Relaxed point defects in N7Ti8In2 (P-6m2)

Each is one defect in a periodic cell, named by the atoms that it adds and removes. Nearby atoms may have rearranged, and its site needn't be the most stable one. Unless it was free, the lattice is the bulk crystal's, which may come from another functional.

One In vacancy (In17N63Ti72), relaxed in LDA:
152
Lattice="-8.8761 0 0 4.4381 -7.687 0 0 0 24.5773" pbc="T T T"
N -2.959 -5.125 0
N 0 -5.125 0
N 2.959 -5.125 0
N -4.438 -2.562 0
N -1.48 -2.562 0
N 1.48 -2.562 0
N -5.917 0 0
N -2.959 0 0
N 0 0 0
Ti -4.438 -5.978 1.316
Ti -1.479 -5.979 1.317
Ti 1.479 -5.979 1.317
Ti -5.917 -3.416 1.317
Ti -2.959 -3.416 1.317
Ti 0 -3.417 1.317
Ti -7.396 -0.854 1.316
Ti -4.438 -0.854 1.317
Ti -1.48 -0.854 1.316
N -2.958 -6.833 2.469
N 0 -6.833 2.471
N 2.958 -6.833 2.469
N -4.438 -4.27 2.471
N -1.479 -4.271 2.471
N 1.479 -4.271 2.471
N -5.917 -1.708 2.471
N -2.959 -1.708 2.471
N 0 -1.709 2.469
Ti -2.959 -5.124 3.623
Ti 0 -5.125 3.626
Ti 2.959 -5.124 3.623
Ti -4.438 -2.562 3.626
Ti -1.48 -2.562 3.623
Ti 1.48 -2.562 3.623
Ti -5.917 0 3.623
Ti -2.959 0 3.623
Ti 0 0 3.62
N -4.438 -5.978 4.945
N -1.478 -5.978 4.948
N 1.478 -5.978 4.948
N -5.916 -3.416 4.949
N -2.96 -3.416 4.949
N 0 -3.417 4.948
N -7.396 -0.854 4.945
N -4.438 -0.856 4.949
N -1.48 -0.854 4.945
Ti -1.477 -7.686 6.248
Ti 1.477 -7.686 6.248
Ti -2.957 -5.123 6.248
Ti 2.957 -5.123 6.248
Ti -1.48 -2.565 6.248
Ti 1.48 -2.565 6.248
Ti 0 0 6.239
Ti 0 -5.125 6.256
Ti -4.438 -2.562 6.253
N -2.956 -6.831 7.428
N 0 -6.83 7.444
N 2.956 -6.831 7.428
N -4.438 -4.279 7.446
N -1.477 -4.272 7.444
N 1.477 -4.272 7.444
N -5.925 -1.704 7.446
N -2.951 -1.704 7.446
N 0 -1.711 7.428
Ti -4.438 -5.983 8.507
Ti -1.487 -5.983 8.534
Ti 1.487 -5.983 8.534
Ti -5.918 -3.417 8.534
Ti -2.958 -3.417 8.534
Ti 0 -3.408 8.534
Ti -7.401 -0.852 8.507
Ti -4.438 -0.854 8.534
Ti -1.475 -0.852 8.507
In -1.558 -7.685 10.87
In 1.558 -7.685 10.87
In -2.996 -5.194 10.87
In 2.996 -5.194 10.87
In 0 -5.125 10.875
In -4.438 -2.562 10.882
In -1.438 -2.495 10.87
In 1.438 -2.495 10.87
In -1.49 -7.68 13.676
In 1.49 -7.68 13.676
In -2.958 -5.137 13.676
In 0 -5.125 13.682
In 2.958 -5.137 13.676
In -4.438 -2.562 13.675
In -1.468 -2.557 13.676
In 1.468 -2.557 13.676
In 0 0 13.789
Ti -5.917 -3.416 16.039
Ti -2.959 -3.416 16.039
Ti -4.438 -0.854 16.039
Ti -4.438 -5.973 16.062
Ti -1.482 -5.98 16.051
Ti 1.482 -5.98 16.051
Ti 0 -3.413 16.051
Ti -7.392 -0.857 16.062
Ti -1.484 -0.857 16.062
N -2.958 -6.832 17.146
N 0 -6.833 17.136
N 2.958 -6.832 17.146
N -4.438 -4.266 17.14
N -1.479 -4.27 17.136
N 1.479 -4.27 17.136
N -5.913 -1.711 17.14
N -2.963 -1.711 17.14
N 0 -1.709 17.146
Ti -2.957 -5.123 18.331
Ti 0 -5.125 18.328
Ti 2.957 -5.123 18.331
Ti -4.438 -2.562 18.326
Ti -1.48 -2.564 18.331
Ti 1.48 -2.564 18.331
Ti -5.915 0 18.331
Ti -2.961 0 18.331
Ti 0 0 18.334
N -4.438 -5.978 19.631
N -1.479 -5.979 19.628
N 1.479 -5.979 19.628
N -5.918 -3.417 19.629
N -2.958 -3.417 19.629
N 0 -3.417 19.628
N -7.396 -0.855 19.631
N -4.438 -0.853 19.629
N -1.48 -0.855 19.631
Ti -2.959 -5.124 20.955
Ti 0 -5.125 20.954
Ti 2.959 -5.124 20.955
Ti -4.438 -2.562 20.954
Ti -1.48 -2.562 20.955
Ti 1.48 -2.562 20.955
Ti -5.917 0 20.955
Ti -2.959 0 20.955
Ti 0 0 20.956
N -2.958 -6.833 22.107
N 0 -6.833 22.107
N 2.958 -6.833 22.107
N -4.438 -4.27 22.107
N -1.479 -4.271 22.107
N 1.479 -4.271 22.107
N -5.917 -1.708 22.107
N -2.959 -1.708 22.107
N 0 -1.708 22.107
Ti -4.438 -5.979 23.261
Ti -1.479 -5.979 23.261
Ti 1.479 -5.979 23.261
Ti -5.917 -3.416 23.261
Ti -2.959 -3.416 23.261
Ti 0 -3.417 23.261
Ti -7.397 -0.854 23.261
Ti -4.438 -0.854 23.261
Ti -1.479 -0.854 23.261
